Relaxed surfaces of NTi2Al2 (P-3m1)

Miller indices refer to the conventional cell with roughly a = 2.9 Å, c = 9.1 Å. A slab's termination, or an adsorbate's site, needn't be the most stable one. Unless it was free, the lattice is the bulk crystal's, which may come from another functional.

A (0001) slab (4 Al, 2 N and 4 Ti atoms), relaxed in PBEsol:
10
Lattice="2.9479 0 0 -1.4739 2.5529 0 0 0 30.4343" pbc="T T F"
Al 0 1.702 7.332
Ti 1.474 0.851 9.552
N 0 0 10.717
Ti 0 1.702 11.886
Al 1.474 0.851 14.085
Al 0 1.702 16.349
Ti 1.474 0.851 18.548
N 0 0 19.717
Ti 0 1.702 20.882
Al 1.474 0.851 23.102

A (01-12) slab (12 Al, 6 N and 12 Ti atoms), relaxed in PBEsol:
30
Lattice="2.9479 0 0 0 10.344 0 0 0 26.167" pbc="T T F"
Al 0 3.83 7.324
N 0 0.049 7.408
Al 0 6.564 7.503
Ti 1.474 9.017 7.463
Ti 1.474 1.423 7.7
Al 1.474 5.005 9.509
Ti 0 10.156 9.587
N 1.474 1.275 9.731
Ti 0 2.699 9.946
Al 1.474 7.763 9.866
Ti 1.474 1.07 11.789
Al 0 6.29 11.776
N 0 2.523 11.973
Al 0 9.076 12.149
Ti 1.474 3.963 12.155
Ti 0 2.338 14.012
Al 1.474 7.568 14.018
N 1.474 3.777 14.194
Al 1.474 0.01 14.391
Ti 0 5.23 14.378
Ti 1.474 3.601 16.221
Al 0 8.882 16.301
N 0 5.026 16.436
Ti 1.474 6.489 16.58
Al 0 1.295 16.658
Ti 0 4.878 18.467
Ti 0 7.627 18.704
Al 1.474 10.081 18.664
Al 1.474 2.471 18.843
N 1.474 6.251 18.759

A (01-13) slab (12 Al, 6 N and 12 Ti atoms), relaxed in PBEsol:
30
Lattice="2.9479 0 0 -1.4739 11.8146 0 0 0 26.1956" pbc="T T F"
Al 0 3.606 7.426
N 1.474 11.747 8.148
Ti 1.474 1.337 8.17
Ti 0 10.412 8.454
Al 1.474 8.004 8.879
Al 1.474 5.255 9.138
Ti 0 3.058 10.123
N 1.474 1.623 10.194
Ti 0 0.167 10.325
Al 0 9.698 11.037
Al 0 6.937 11.132
Ti 1.474 4.743 12.013
N 0 3.295 12.145
Ti 1.474 1.834 12.249
Al 1.474 11.444 13.045
Al 1.474 8.646 13.151
Ti 0 6.441 13.947
N 1.474 4.98 14.051
Ti 0 3.532 14.183
Al 1.474 1.337 15.064
Al 0 10.392 15.159
Ti 1.474 8.108 15.871
N 0 6.652 16.002
Ti 1.474 5.217 16.073
Al 0 3.02 17.058
Al 0 0.27 17.317
Ti 0 9.678 17.742
Ti 0 6.938 18.025
N 1.474 8.342 18.047
Al 1.474 4.669 18.769
